Relaxed surfaces of Co2MnSn (Fm-3m)

Miller indices refer to the conventional cell with roughly a = 5.9 Å. A slab's termination, or an adsorbate's site, needn't be the most stable one. Unless it was free, the lattice is the bulk crystal's, which may come from another functional.

A (110) slab (10 Co, 5 Mn and 5 Sn atoms, net moment 24.4 μB), relaxed in PBEsol:
20
Lattice="4.172 0 0 0 5.9 0 0 0 22.6239" pbc="T T F"
Sn 0 2.95 6.915
Mn 0 0 7.203
Co 2.086 1.523 7.286
Co 2.086 4.377 7.286
Co 0 1.52 9.196
Mn 2.086 2.95 9.218
Co 0 4.38 9.196
Sn 2.086 0 9.263
Mn 0 0 11.312
Co 2.086 1.49 11.312
Sn 0 2.95 11.312
Co 2.086 4.41 11.312
Sn 2.086 0 13.36
Co 0 1.52 13.428
Mn 2.086 2.95 13.406
Co 0 4.38 13.428
Co 2.086 1.523 15.338
Co 2.086 4.377 15.338
Mn 0 0 15.42
Sn 0 2.95 15.709

A (311) slab (24 Co, 12 Mn and 12 Sn atoms, net moment 64.7 μB), relaxed in PBEsol:
48
Lattice="7.226 0 0 2.4087 7.9887 0 0 0 24.9536" pbc="T T F"
Sn 2.484 3.639 7.143
Co 3.489 7.679 7.606
Co 7.383 4.299 7.898
Mn 3.467 1.109 8.113
Mn 4.858 5.075 8.101
Co 1.212 1.842 8.501
Co 2.491 5.802 8.517
Sn 5.973 2.44 8.74
Sn 7.271 6.63 8.738
Co 3.635 3.257 9.411
Co 4.808 7.25 9.363
Mn 7.189 0.012 9.771
Mn 1.228 4.005 9.863
Co 4.784 0.727 10.229
Co 6.068 4.714 10.221
Sn 2.375 1.467 10.73
Sn 3.627 5.43 10.746
Co 7.181 2.198 11.096
Co 8.411 6.178 11.104
Mn 4.847 2.906 11.584
Mn 6.044 6.881 11.579
Co 3.597 7.626 12.009
Co 2.413 3.632 12.058
Sn 6.014 0.363 12.466
Sn 7.234 4.357 12.488
Co 3.608 1.089 12.895
Co 4.834 5.083 12.944
Mn 1.174 1.815 13.37
Mn 2.387 5.829 13.375
Co 7.246 6.531 13.85
Co 6.067 2.523 13.858
Sn 3.647 3.254 14.224
Sn 4.803 7.279 14.208
Co 7.18 0.007 14.732
Co 1.238 3.994 14.724
Mn 4.794 0.715 15.091
Mn 6.059 4.708 15.182
Co 2.386 1.464 15.543
Co 3.623 5.459 15.59
Sn 7.274 2.281 16.214
Sn 8.386 6.079 16.216
Co 5.94 6.907 16.437
Co 4.809 2.878 16.453
Mn 2.555 3.612 16.84
Mn 3.572 7.634 16.852
Co 5.865 0.422 17.056
Co 4.941 5.03 17.348
Sn 3.538 1.081 17.81

A (331) slab (32 Co, 16 Mn and 16 Sn atoms, net moment 78.5 μB), relaxed in PBEsol:
64
Lattice="8.3439 0 0 2.086 9.0926 0 0 0 25.1085" pbc="T T F"
Mn 2.089 8.843 7.328
Sn 2.098 5.987 7.507
Sn 6.251 6.102 7.647
Co 4.109 7.416 7.762
Co 8.41 7.404 7.754
Co 4.17 4.818 8.332
Co 8.353 4.842 8.312
Mn 2.073 3.392 8.578
Mn 6.274 3.408 8.565
Co 8.344 1.924 8.896
Sn 2.142 0.54 8.962
Sn 6.203 0.537 8.952
Co 4.174 2.061 8.953
Co 6.26 8.098 9.421
Co 2.087 8.071 9.541
Mn 4.169 6.705 9.903
Mn 8.347 6.7 9.904
Co 2.077 5.314 10.18
Co 6.267 5.303 10.191
Sn 8.349 3.824 10.572
Sn 4.167 3.874 10.618
Co 6.253 2.357 10.836
Co 2.092 2.343 10.866
Mn 4.17 0.932 11.152
Mn 8.347 0.932 11.164
Co 4.161 8.642 11.47
Co 8.355 8.645 11.456
Sn 2.08 7.2 11.914
Sn 6.264 7.234 11.855
Co 4.185 5.809 12.235
Co 8.331 5.769 12.225
Mn 2.081 4.309 12.551
Mn 6.263 4.305 12.558
Co 4.158 2.805 12.874
Co 8.357 2.845 12.883
Sn 6.264 1.414 13.195
Sn 2.08 1.38 13.253
Co 6.269 9.064 13.639
Co 10.419 9.062 13.653
Mn 8.34 7.682 13.944
Mn 4.174 7.682 13.956
Co 6.252 6.271 14.242
Co 2.091 6.257 14.272
Sn 4.177 4.74 14.491
Sn 8.339 4.79 14.536
Co 2.077 3.311 14.918
Co 6.267 3.3 14.929
Mn 4.175 1.909 15.206
Mn 8.341 1.914 15.205
Co 6.257 0.543 15.568
Co 2.084 0.517 15.687
Sn 6.202 8.074 16.147
Co 4.169 6.553 16.155
Co 8.344 6.69 16.213
Sn 2.141 8.077 16.157
Mn 2.07 5.206 16.543
Mn 6.271 5.222 16.53
Co 4.174 3.796 16.776
Co 8.335 3.772 16.796
Co 4.235 1.198 17.346
Co 8.277 1.21 17.355
Sn 2.092 2.512 17.461
Sn 6.246 2.627 17.602
Mn 8.341 8.864 17.78

A (210) slab (32 Co, 16 Mn and 16 Sn atoms, net moment 84.3 μB), relaxed in PBEsol:
64
Lattice="5.9 0 0 0 13.1929 0 0 0 24.8343" pbc="T T F"
Sn 2.95 13.129 7.116
Mn 0 13.012 7.279
Co 1.168 4.935 8.032
Co 4.732 4.935 8.032
Co 1.535 11.187 7.977
Co 4.365 11.187 7.977
Sn 0 2.633 8.207
Sn 2.95 9.049 8.257
Mn 2.95 2.732 8.455
Mn 0 9.24 8.481
Co 1.467 0.697 9.09
Co 4.433 0.697 9.09
Co 1.347 7.15 9.056
Co 4.553 7.15 9.056
Sn 2.95 5.29 9.809
Mn 2.95 11.884 9.803
Sn 0 11.881 9.852
Mn 0 5.281 9.969
Co 1.437 3.282 10.404
Co 4.463 3.282 10.404
Co 1.522 9.876 10.386
Co 4.378 9.876 10.386
Mn 2.95 7.9 11.009
Mn 0 1.336 11.064
Sn 2.95 1.321 11.07
Sn 0 7.922 11.061
Co 1.481 5.956 11.824
Co 4.419 5.956 11.824
Co 1.482 12.555 11.793
Co 4.418 12.555 11.793
Sn 0 3.953 12.443
Mn 2.95 3.958 12.418
Mn 0 10.554 12.416
Sn 2.95 10.559 12.392
Co 1.468 1.957 13.041
Co 4.432 1.957 13.041
Co 1.469 8.556 13.011
Co 4.431 8.556 13.011
Mn 0 6.612 13.826
Sn 2.95 6.59 13.773
Sn 0 13.191 13.764
Mn 2.95 13.176 13.77
Co 1.428 4.636 14.449
Co 4.472 4.636 14.449
Co 1.513 11.23 14.43
Co 4.387 11.23 14.43
Mn 2.95 9.231 14.866
Mn 0 2.628 15.031
Sn 2.95 2.631 14.982
Sn 0 9.222 15.025
Co 1.483 0.623 15.745
Co 4.417 0.623 15.745
Co 1.603 7.363 15.778
Co 4.297 7.363 15.778
Mn 2.95 5.272 16.353
Mn 0 11.78 16.379
Sn 0 5.463 16.577
Sn 2.95 11.879 16.627
Co 1.782 9.577 16.802
Co 4.118 9.577 16.802
Co 1.415 3.325 16.857
Co 4.485 3.325 16.857
Mn 2.95 1.5 17.555
Sn 0 1.383 17.718
